Relaxed crystal structures

CuGaO2 (Pna21), relaxed in HSE06:
{"group": "Pna2_1", "cell": {"a": 5.492, "b": 6.642, "c": 5.269}, "sites": [["Cu", "4a", 0.4646, 0.1251, 0.497], ["Ga", "4a", 0.0775, 0.1241, 0.0129], ["O", "4a", 0.3994, 0.1519, 0.9145], ["O", "4a", 0.0549, 0.1005, 0.3619]]}

CuGaGeS4 (I-4), relaxed in HSE06:
{"group": "I-4", "cell": {"a": 5.091, "c": 11.007}, "sites": [["Ga", "2a", 0, 0, 0], ["Ge", "2b", 0, 0, 0.5], ["Cu", "2c", 0, 0.5, 0.25], ["S", "8g", 0.2656, 0.2461, 0.1255]]}

Cu2Ga2GeSiS8 (C2), relaxed in HSE06:
{"group": "C2", "cell": {"a": 7.152, "b": 10.991, "c": 7.155, "beta": 90.02}, "sites": [["Ga", "2a", 0, 0, 0], ["Ga", "2b", 0, 0.5042, 0.5], ["Si", "2a", 0, 0.5019, 0], ["Ge", "2b", 0, 0.0021, 0.5], ["Cu", "4c", 0.2515, 0.2522, 0.2476], ["S", "4c", 0.2634, 0.1222, 0.9915], ["S", "4c", 0.0127, 0.8754, 0.2566], ["S", "4c", 0.757, 0.1292, 0.4897], ["S", "4c", 0.5067, 0.8816, 0.7635]]}

Cu2Ga2GeSiS8 (C2), relaxed in HSE06:
{"group": "C2", "cell": {"a": 7.451, "b": 10.157, "c": 7.454, "beta": 89.98}, "sites": [["Cu", "2a", 0, 0, 0], ["Cu", "2b", 0, 0.504, 0.5], ["Si", "2a", 0, 0.5011, 0], ["Ge", "2b", 0, 0.0026, 0.5], ["Ga", "4c", 0.2522, 0.252, 0.2468], ["S", "4c", 0.2664, 0.1241, 0.9941], ["S", "4c", 0.0098, 0.8732, 0.2585], ["S", "4c", 0.7588, 0.1322, 0.4935], ["S", "4c", 0.5031, 0.8782, 0.7665]]}

Cu2Ga2GeSiS8 (C2), relaxed in HSE06:
{"group": "C2", "cell": {"a": 7.671, "b": 9.791, "c": 7.674, "beta": 89.99}, "sites": [["Si", "2a", 0, 0, 0], ["Ge", "2b", 0, 0.5026, 0.5], ["Cu", "4c", 0.2485, 0.2513, 0.2485], ["Ga", "4c", 0.2485, 0.2514, 0.7531], ["S", "4c", 0.2359, 0.1159, 0.9975], ["S", "4c", 0.0032, 0.8829, 0.2347], ["S", "4c", 0.7454, 0.1231, 0.4966], ["S", "4c", 0.5026, 0.8837, 0.7467]]}

Cu2Ga2GeSiS8 (P1), relaxed in HSE06:
{"group": "P1", "cell": {"a": 6.25, "b": 7.622, "c": 6.068, "alpha": 89.9, "beta": 90.05, "gamma": 89.92}, "sites": [["Cu", "1a", 0.083, 0.125, 0], ["Cu", "1a", 0.4202, 0.6233, 0.4972], ["Ga", "1a", 0.43, 0.1235, 0.4936], ["Ga", "1a", 0.0721, 0.6174, -0.0041], ["Si", "1a", 0.5723, 0.3719, -0.0081], ["Ge", "1a", 0.9285, 0.8721, 0.4953], ["S", "1a", 0.0804, 0.1197, 0.3806], ["S", "1a", 0.4224, 0.6074, 0.8798], ["S", "1a", 0.4361, 0.1343, 0.8743], ["S", "1a", 0.0686, 0.623, 0.3753], ["S", "1a", 0.574, 0.3724, 0.3453], ["S", "1a", 0.9276, 0.8716, 0.863], ["S", "1a", 0.8938, 0.3743, 0.8695], ["S", "1a", 0.594, 0.8749, 0.3684]]}

CuGaSiTe4 (I-4), relaxed in HSE06:
{"group": "I-4", "cell": {"a": 5.916, "c": 11.622}, "sites": [["Cu", "2a", 0, 0, 0], ["Si", "2b", 0, 0, 0.5], ["Ga", "2c", 0, 0.5, 0.25], ["Te", "8g", 0.2739, 0.2397, 0.129]]}

CuGaSiTe4 (I222), relaxed in HSE06:
{"group": "I222", "cell": {"a": 5.098, "b": 6.294, "c": 13.931}, "sites": [["Cu", "2a", 0, 0, 0], ["Si", "2b", 0.5, 0, 0], ["Ga", "2d", 0, 0.5, 0], ["Te", "8k", 0.2694, 0.2484, 0.1184]]}
